Relaxed structures: R-3m Ba3Nb2O8(01-12) on P-3m1 BaMg2Bi2(10-11)

2 cells of Ba3Nb2O8(01-12) on 2 of BaMg2Bi2(10-11), with [2-201] along [2-1-1-3]; the film is strained by −1.6% and −3.8% in the plane and +3.2% along its normal. The learned potential PET-MAD placed the film on the substrate, for up to three pairs of terminations. DFT then relaxed up to 6 Å on each side of the interface, with the rest of the substrate held and the rest of the film rigid, and the same atoms of each slab alone.

The interface (36 Ba, 24 Bi, 24 Mg, 16 Nb and 64 O atoms), relaxed in r2SCAN+rVV10:
164
Lattice="2.4302 9.2601 0 -9.721 0 0 0 0 56" pbc="T T F"
Mg -7.295 4.896 7.285
Mg -2.434 4.896 7.285
Bi -4.862 6.357 7.575
Bi -0.002 6.357 7.575
Ba -7.292 8.946 7.861
Ba -2.431 8.946 7.861
Bi -7.293 2.222 8.105
Bi -2.432 2.222 8.105
Mg -4.862 3.629 9.006
Mg -0.002 3.629 9.006
Mg -4.859 6.782 10.51
Mg 0.001 6.782 10.51
Bi -7.291 8.273 11.363
Bi -2.431 8.273 11.363
Ba -7.291 1.607 11.646
Ba -2.43 1.607 11.646
Bi -4.861 4.191 11.903
Bi 0 4.191 11.903
Mg -7.291 5.658 12.729
Mg -2.43 5.658 12.729
Mg -7.291 8.728 14.313
Mg -2.43 8.728 14.313
Bi -7.291 0.936 15.139
Bi -2.43 0.936 15.139
Ba -4.86 3.52 15.395
Ba 0 3.52 15.395
Bi -7.291 6.104 15.652
Bi -2.43 6.104 15.652
Mg -4.861 7.572 16.478
Mg 0 7.572 16.478
Mg -7.291 1.382 18.062
Mg -2.43 1.382 18.062
Bi -4.86 2.849 18.888
Bi 0 2.849 18.888
Ba -7.291 5.433 19.145
Ba -2.43 5.433 19.145
Bi -4.86 8.017 19.401
Bi 0 8.017 19.401
Mg -4.861 0.225 20.227
Mg 0 0.225 20.227
Mg -4.86 3.295 21.811
Mg 0 3.295 21.811
Bi -7.291 4.763 22.637
Bi -2.43 4.763 22.637
Ba -0.008 7.325 22.924
Ba -4.856 7.352 22.876
Bi -4.855 0.651 23.153
Bi -0.018 0.69 23.168
Mg -7.254 2.132 23.971
Mg -2.488 2.165 24.046
Mg -7.249 5.26 25.548
Mg -2.481 5.236 25.58
Bi -4.921 6.83 26.346
Ba -0.041 0.059 26.535
Bi 0.045 6.62 26.486
Ba -2.396 9.147 26.711
Bi -7.172 2.623 26.903
Bi -2.563 2.584 27.004
Mg -0.017 3.84 27.586
Mg -4.79 4.414 27.845
O -2.797 8.077 29.13
O -0.257 3.859 29.547
O -4.526 5.284 29.602
Ba -0.666 6.532 29.973
Nb -4.065 7.087 30.044
Ba -6.74 1.508 30.117
O -5.346 8.337 30.552
Nb -0.611 2.859 31.084
O -2.083 1.765 31.165
O -3.049 6.612 31.521
O -8.901 1.817 31.697
O -6.539 3.675 31.743
O 1.238 6.119 31.689
O -4.9 1.542 31.898
Ba -3.864 4.047 31.885
O -0.351 8.339 31.924
Ba -7.45 8.578 32.028
O -1.039 4.133 32.33
Nb -7.317 5.069 32.653
Nb -3.602 0.523 32.758
O -5.994 6.221 33.223
Ba -0.907 6.394 33.686
Ba -6.903 1.744 33.78
O -2.3 8.877 33.944
O -2.578 1.415 34.017
O -8.174 4.303 34.108
O -8.916 0.1 34.37
O -2.993 4.863 34.365
Ba -0.619 2.842 34.801
Ba -4.274 7.383 34.781
O 0.925 7.536 35.044
O -5.293 3.03 35.127
Nb -3.883 4.011 35.753
Nb 2.192 8.641 35.753
O -6.393 0.155 36.538
O -8.256 2.528 36.495
O -0.317 4.785 36.538
O -2.18 7.158 36.495
Ba -3.698 0.424 36.649
Ba -7.343 5.054 36.649
O -1.01 0.709 36.773
O -2.807 2.957 36.809
O -4.656 5.339 36.773
O -6.452 7.587 36.809
Nb -7.173 1.482 37.553
Nb -1.097 6.112 37.553
O -5.857 2.52 38.287
O 0.219 7.15 38.287
Ba -0.77 2.675 38.545
Ba -4.416 7.305 38.545
O -8.169 0.717 38.916
O -2.093 5.347 38.916
O -2.809 1.124 39.217
O -6.455 5.754 39.217
Ba -4.138 3.805 39.59
Ba 1.938 8.435 39.59
O 0.931 3.974 39.855
O -2.714 8.604 39.855
Nb -3.809 0.363 40.58
Nb -7.455 4.994 40.58
O -2.106 3.511 41.322
O -5.752 8.141 41.322
O -0.243 1.138 41.366
O -3.889 5.768 41.366
Ba -7.269 1.406 41.476
Ba -1.194 6.037 41.476
O -4.582 1.691 41.6
O -6.378 3.94 41.636
O 1.494 6.321 41.6
O -0.302 8.57 41.636
Nb -1.023 2.465 42.381
Nb -4.669 7.095 42.381
O 0.33 3.456 43.112
O -3.315 8.086 43.112
Ba -4.332 3.669 43.368
Ba 1.743 8.299 43.368
O -2.053 1.731 43.749
O -5.698 6.361 43.749
O -6.268 1.929 44.058
O -0.192 6.559 44.058
Ba -4.046 0.13 44.463
Ba -7.692 4.76 44.463
O -8.639 0.306 44.712
O -2.563 4.936 44.712
Nb -7.291 1.293 45.467
Nb -1.215 5.923 45.467
O -5.44 4.213 45.867
O 0.636 8.843 45.867
Ba -0.958 2.227 46.135
Ba -4.603 6.857 46.135
O -8.05 2.765 46.297
O -1.974 7.395 46.297
O -6.178 0.204 46.47
O -0.102 4.835 46.47
O -3.474 1.996 46.911
O -7.12 6.627 46.911
Nb -4.47 3.571 47.325
Nb 1.605 8.201 47.325
O -9.575 0.419 47.754
O -3.499 5.049 47.754
Ba -7.862 4.506 48.179
Ba -1.786 9.136 48.179
O -5.703 3.185 48.632
O 0.373 7.815 48.632

The strained slab of R-3m Ba3Nb2O8(01-12) alone (24 Ba, 16 Nb and 64 O atoms), relaxed in r2SCAN+rVV10:
104
Lattice="2.4302 9.2601 0 -9.721 0 0 0 0 33.6" pbc="T T F"
O 0.751 3.269 7.225
O -2.894 7.898 7.225
Ba -6.792 1.985 7.679
Ba -0.715 6.615 7.679
O -1.485 1.461 8.13
O -5.129 6.09 8.13
Nb -0.472 2.911 8.547
Nb -4.117 7.541 8.547
O -1.453 4.495 8.963
O -5.099 9.124 8.962
O -4.843 1.656 9.404
O 1.233 6.286 9.404
O -6.614 3.723 9.563
O -0.538 8.352 9.563
Ba -3.978 4.268 9.755
Ba 2.097 8.898 9.755
O 0.503 2.273 9.998
O -3.143 6.904 9.999
Nb -3.722 0.565 10.396
Nb -7.367 5.195 10.396
O -2.376 1.544 11.168
O -6.021 6.173 11.168
Ba -6.956 1.729 11.396
Ba -0.88 6.359 11.396
O -8.387 4.551 11.799
O -2.311 9.181 11.799
O -8.948 0.132 12.132
O -2.872 4.762 12.132
Ba -0.597 2.819 12.505
Ba -4.242 7.449 12.505
O -5.274 3.052 12.755
O 0.802 7.682 12.755
Nb -3.909 4.021 13.488
Nb 2.167 8.651 13.488
O -8.281 2.538 14.229
O -2.206 7.168 14.229
O -6.418 0.165 14.273
O -0.343 4.795 14.273
Ba -3.723 0.434 14.383
Ba -7.369 5.064 14.383
O -1.036 0.719 14.507
O -2.832 2.967 14.543
O -4.681 5.349 14.507
O -6.478 7.597 14.543
Nb -7.198 1.492 15.288
Nb -1.123 6.122 15.288
O -5.883 2.53 16.021
O 0.193 7.16 16.021
Ba -0.796 2.684 16.28
Ba -4.441 7.314 16.28
O -8.194 0.726 16.651
O -2.119 5.356 16.651
O -2.835 1.134 16.951
O -6.48 5.764 16.951
Ba -4.163 3.815 17.325
Ba 1.913 8.445 17.325
O 0.905 3.984 17.59
O -2.74 8.614 17.59
Nb -3.835 0.373 18.315
Nb -7.48 5.003 18.315
O -0.269 1.147 19.1
O -2.132 3.52 19.057
O -3.914 5.778 19.1
O -5.777 8.15 19.057
Ba -7.295 1.416 19.211
Ba -1.219 6.046 19.211
O -4.607 1.701 19.335
O 1.468 6.331 19.335
O -6.403 3.949 19.371
O -0.328 8.579 19.371
Nb -1.049 2.475 20.115
Nb -4.694 7.105 20.115
O 0.304 3.466 20.847
O -3.341 8.096 20.847
Ba -4.358 3.678 21.103
Ba 1.717 8.308 21.103
O -2.079 1.741 21.483
O -5.724 6.371 21.483
O -6.293 1.938 21.792
O -0.218 6.568 21.792
Ba -4.072 0.14 22.197
Ba -7.717 4.77 22.197
O -8.664 0.315 22.446
O -2.588 4.946 22.446
Nb -7.316 1.303 23.201
Nb -1.241 5.933 23.201
O -5.465 4.223 23.601
O 0.61 8.852 23.601
Ba -0.984 2.236 23.87
Ba -4.629 6.866 23.87
O -8.075 2.775 24.032
O -2 7.405 24.032
O -6.204 0.214 24.204
O -0.128 4.844 24.204
O -3.5 2.006 24.645
O -7.145 6.636 24.645
Nb -4.496 3.581 25.059
Nb 1.58 8.211 25.059
O -9.6 0.428 25.488
O -3.525 5.059 25.488
Ba -7.888 4.516 25.913
Ba -1.812 9.146 25.913
O -5.728 3.195 26.366
O 0.347 7.825 26.366
